Relaxed structures from a DFT study of a free-standing (0001) film of 5 cation layers cut from layered hexagonal (P63/mmc) GaN; indexed on a 3.3 × 3.3 × 4.7 Å cell, bare

They can include metastable forms, forms that only their symmetry keeps from distorting, and reference structures, such as a clean host or a free molecule. Many lattices were held, and may come from another functional. Learned potentials proposed many of the starting structures, and made any amorphous part.

A film (5 Ga and 5 N atoms), relaxed in r2SCAN+rVV10:
10
Lattice="3.3141 0 0 1.657 2.8701 0 0 0 23.3" pbc="T T F"
Ga 1.661 0.978 7.03
N 3.318 1.934 6.979
N 1.66 0.977 9.301
Ga 3.318 1.934 9.285
Ga 1.66 0.976 11.649
N 3.317 1.933 11.649
N 1.66 0.975 13.998
Ga 3.317 1.931 14.016
Ga 1.659 0.974 16.27
N 3.316 1.931 16.321
